Relaxed structures from a DFT study of an interstitial N2 molecule in amorphous In-Ga-Zn oxide (In:Ga:Zn = 1:1:2)

They can include metastable forms and reference structures, such as a clean host or a free molecule. Learned potentials proposed many of the starting structures, and made any amorphous part.

A periodic cell (Ga18In18N2O90Zn36), relaxed in r2SCAN:
164
Lattice="12.6079 0 0 0 12.6079 0 0 0 12.6079" pbc="T T T"
O 9.838 0.133 0.105
O 1.721 6.004 0.11
O 5.111 9.812 0.098
Zn 7.529 3.421 0.21
O 11.038 9.695 0.151
Zn 5.366 11.989 0.223
O 8.176 9.324 0.308
O 11.608 6.939 0.402
O 1.488 10.351 0.672
O 2.541 3.193 0.807
In 9.83 8.031 0.782
O 7.261 11.974 0.777
Zn 11.68 0.448 0.915
O 7.625 5.416 0.857
Ga 6.128 6.467 0.932
In 2.56 1.057 1.002
Ga 0.301 6.125 1.339
Zn 2.986 6.723 1.314
Ga 12.429 9.997 1.328
Zn 3.45 10.235 1.286
Ga 8.519 0.616 1.402
Ga 10.678 3.788 1.439
O 12.484 4.348 1.394
Zn 6.689 9.987 1.448
O 8.132 2.376 1.641
O 4.559 1.457 1.711
O 4.586 5.727 1.674
O 11.214 2.085 1.835
In 4.516 3.589 1.825
O 6.247 7.858 2.142
O 11.927 11.541 2.144
O 3.295 8.419 2.318
O 9.895 4.91 2.612
O 12.441 8.721 2.626
O 4.654 11.164 2.601
O 1.374 1.143 2.746
In 1.021 3.189 2.688
Zn 8.009 4.89 2.79
O 1.508 6.337 2.766
O 9.539 8.099 2.751
O 9.376 0.166 2.952
Ga 4.856 0.322 3.161
O 6.203 3.875 3.224
Ga 4.73 7.687 3.258
O 7.301 10.255 3.324
Zn 1.562 8.282 3.378
Zn 7.31 2.244 3.486
O 2.983 3.614 3.505
O 6.563 0.543 3.739
In 10.539 1.714 3.808
In 7.693 8.279 3.793
Ga 10.968 8.354 3.876
Ga 12.124 11.285 3.945
Zn 8.104 11.868 4.023
O 12.045 3.392 4.123
Zn 10.879 5.031 4.234
Zn 2.563 5.399 4.159
O 7.511 6.184 4.244
Zn 5.566 10.606 4.339
O 8.881 2.85 4.404
Ga 1.69 0.44 4.478
O 3.574 0.625 4.452
O 4.277 6.359 4.534
O 11.64 6.789 4.512
O 1.311 11.231 4.509
O 5.5 8.675 4.624
O 11.85 0.324 4.704
O 11.182 9.952 4.788
In 5.883 4.964 5.012
Zn 3.541 2.422 5.173
O 1.734 8.324 5.262
O 9.124 8.279 5.344
O 1.379 5.009 5.734
O 1.581 1.877 5.771
O 8.924 11.8 5.801
In 8.786 6.367 6.026
In 0.473 6.891 6.01
O 5.697 11.566 5.98
In 12.59 3.243 6.099
O 4.559 3.775 6.122
O 10.181 4.825 6.074
Zn 9.694 10.004 6.108
Zn 1.835 10.121 6.091
In 4.514 7.966 6.348
Zn 10.699 12.597 6.274
O 10.728 1.938 6.487
In 8.814 3.113 6.468
O 7.247 4.905 6.675
Zn 7.264 12.519 6.691
O 3.705 9.83 6.79
O 7.255 1.808 6.891
Zn 3.052 4.82 6.881
Ga 4.208 11.928 6.997
O 4.138 1.216 7.175
O 3.232 6.692 7.333
O 2.199 11.94 7.274
Zn 5.575 2.481 7.449
O 6.39 7.838 7.373
O 11.8 6.991 7.596
O 11.107 11.397 7.754
In 2.181 1.455 7.884
O 12.143 3.738 8.032
Zn 7.223 9.41 8.033
O 9.217 9.514 7.96
O 1.159 9.53 8.118
Zn 10.594 5.117 8.169
O 9.044 6.535 8.155
O 2.426 3.634 8.27
O 7.54 11.366 8.325
Zn 10.296 8.021 8.369
O 9.344 3.446 8.515
In 7.018 6.103 8.477
In 10.943 1.925 8.616
In 0.417 11.473 8.682
O 0.315 0.995 8.798
Zn 0.446 7.901 8.845
In 3.141 9.941 8.835
Ga 9.425 11.312 8.773
O 4.592 11.48 8.817
Zn 0.844 4.594 9.14
O 5.188 5.668 9.242
O 9.543 0.486 9.27
O 5.702 2.911 9.407
In 3.343 6.51 9.439
Zn 7.79 3.245 9.566
O 1.329 6.386 9.592
Zn 3.765 3.203 9.657
Zn 6.316 11.463 9.757
O 11.462 8.443 9.947
O 3.95 8.438 10.006
O 2.742 1.595 10.098
O 11.212 5.298 10.064
O 6.639 9.387 10.149
O 2.245 11.296 10.184
O 7.406 5.063 10.406
Zn 3.748 12.585 10.358
O 9.439 10.487 10.55
Zn 0.741 1.634 10.694
O 11.242 2.11 10.744
O 12.391 11.253 10.747
O 3.529 4.754 10.908
Ga 11.182 9.955 10.942
O 5.608 0.1 11.036
O 0.729 3.681 11.03
Ga 5.535 5.035 10.985
Zn 8.263 8.831 10.955
Zn 9.507 1.142 11.085
Zn 5.996 1.941 11.119
Ga 11.426 3.868 11.149
Zn 11.346 6.866 11.094
Ga 5.299 8.682 11.249
O 7.936 2.274 11.26
N 1.335 8.483 11.352
O 9.331 7.313 11.455
Zn 8.755 5.512 11.706
O 5.605 6.881 11.819
Ga 1.419 11.488 11.812
N 2.258 8.303 11.91
Ga 2.113 4.361 12.043
O 5.602 3.631 12.319
O 0.794 0.59 12.411
O 10.066 4.181 12.364
Zn 8.908 11.057 12.464
O 3.356 12.058 12.599

A periodic cell (Ga18In18N2O90Zn36), relaxed in HSE06:
164
Lattice="12.6079 0 0 0 12.6079 0 0 0 12.6079" pbc="T T T"
O 3.355 12.07 0.012
O 9.83 0.147 0.099
O 1.729 5.996 0.12
O 11.066 9.693 0.146
O 5.12 9.812 0.101
Zn 7.491 3.404 0.215
Zn 5.364 11.967 0.188
O 8.207 9.335 0.324
O 11.61 6.929 0.415
O 1.498 10.348 0.665
O 2.545 3.188 0.795
In 9.858 8.052 0.786
O 7.257 11.966 0.764
Zn 11.677 0.45 0.916
O 7.601 5.399 0.856
Ga 6.112 6.456 0.94
In 2.559 1.067 1.002
Ga 0.31 6.117 1.336
Zn 2.987 6.715 1.337
Ga 12.446 10.007 1.329
Zn 3.459 10.239 1.303
Ga 8.503 0.612 1.39
Ga 10.687 3.794 1.429
O 12.49 4.348 1.428
Zn 6.71 9.994 1.448
O 8.098 2.359 1.639
O 4.541 1.472 1.731
O 4.577 5.696 1.651
O 11.206 2.09 1.829
In 4.5 3.584 1.834
O 11.943 11.544 2.146
O 6.238 7.834 2.157
O 3.301 8.416 2.337
O 9.876 4.871 2.615
O 12.445 8.734 2.623
O 4.644 11.165 2.624
O 1.383 1.148 2.747
In 1.009 3.179 2.704
O 9.541 8.098 2.746
Zn 7.993 4.889 2.784
O 1.502 6.35 2.766
O 9.366 0.157 2.928
Ga 4.855 0.323 3.158
O 6.188 3.864 3.235
Ga 4.732 7.699 3.28
O 7.297 10.234 3.33
Zn 1.562 8.286 3.386
Zn 7.305 2.235 3.491
O 2.955 3.622 3.494
O 6.558 0.529 3.737
In 10.525 1.703 3.781
In 7.699 8.264 3.781
Ga 10.978 8.355 3.854
Ga 12.109 11.291 3.95
Zn 8.106 11.86 4.008
O 12.043 3.377 4.136
Zn 10.86 5.007 4.233
Zn 2.561 5.409 4.156
O 7.502 6.178 4.242
Zn 5.568 10.601 4.348
O 3.577 0.637 4.448
O 8.885 2.806 4.419
Ga 1.708 0.436 4.473
O 4.284 6.351 4.516
O 11.608 6.779 4.492
O 1.286 11.248 4.536
O 5.503 8.668 4.645
O 11.8 0.322 4.695
O 11.161 9.948 4.769
In 5.874 4.966 5.005
Zn 3.523 2.435 5.159
O 1.664 8.324 5.273
O 9.082 8.266 5.351
O 1.374 5.016 5.73
O 1.574 1.865 5.772
O 8.913 11.788 5.794
In 8.762 6.362 6.027
In 0.429 6.868 5.979
O 5.68 11.567 5.988
In 12.59 3.219 6.101
O 4.554 3.775 6.1
O 10.145 4.826 6.066
Zn 9.673 9.99 6.091
Zn 1.823 10.104 6.111
Zn 10.679 12.596 6.277
In 4.558 7.986 6.383
O 10.735 1.934 6.514
In 8.826 3.096 6.47
O 7.222 4.923 6.672
Zn 7.261 12.512 6.694
O 3.693 9.813 6.806
O 7.261 1.809 6.882
Zn 3.052 4.827 6.875
Ga 4.202 11.935 7.007
O 4.135 1.217 7.188
O 3.307 6.683 7.327
O 2.21 11.945 7.291
Zn 5.578 2.482 7.43
O 6.404 7.848 7.408
O 11.8 7.005 7.577
O 11.121 11.415 7.766
In 2.187 1.459 7.885
O 12.146 3.744 8.015
O 9.242 9.523 7.96
O 9.033 6.534 8.148
Zn 7.258 9.409 8.057
O 1.161 9.551 8.14
Zn 10.583 5.109 8.164
O 2.425 3.633 8.255
O 7.56 11.369 8.337
Zn 10.294 8.011 8.369
O 9.345 3.442 8.507
In 7.015 6.097 8.474
In 10.954 1.928 8.619
In 0.422 11.487 8.686
O 0.329 1.001 8.797
Zn 0.437 7.907 8.83
In 3.137 9.949 8.844
Ga 9.444 11.318 8.776
O 4.593 11.469 8.814
Zn 0.849 4.602 9.132
O 9.566 0.489 9.273
O 5.2 5.686 9.262
O 5.703 2.924 9.386
In 3.362 6.526 9.425
O 1.361 6.398 9.542
Zn 3.764 3.222 9.644
Zn 7.795 3.264 9.571
Zn 6.312 11.453 9.749
O 3.948 8.449 10.01
O 11.461 8.435 9.951
O 2.752 1.606 10.086
O 11.241 5.307 10.05
O 6.647 9.384 10.17
O 2.264 11.301 10.195
Zn 3.752 12.597 10.336
O 7.409 5.073 10.408
O 9.461 10.486 10.552
Zn 0.755 1.646 10.694
O 11.25 2.128 10.731
O 12.416 11.237 10.74
O 3.53 4.766 10.898
Ga 11.201 9.952 10.938
O 5.606 0.106 11.021
O 0.736 3.692 11.032
Ga 5.538 5.042 10.99
Zn 8.275 8.844 10.982
Zn 9.515 1.163 11.079
Zn 6.001 1.946 11.083
Ga 11.436 3.88 11.133
Zn 11.33 6.865 11.103
O 7.936 2.283 11.256
Ga 5.298 8.679 11.253
N 1.338 8.464 11.359
O 9.332 7.314 11.486
Zn 8.743 5.518 11.729
O 5.609 6.887 11.829
Ga 1.437 11.493 11.816
N 2.254 8.301 11.919
Ga 2.127 4.364 12.039
O 5.587 3.628 12.298
O 0.802 0.589 12.408
O 10.094 4.199 12.356
Zn 8.924 11.065 12.458
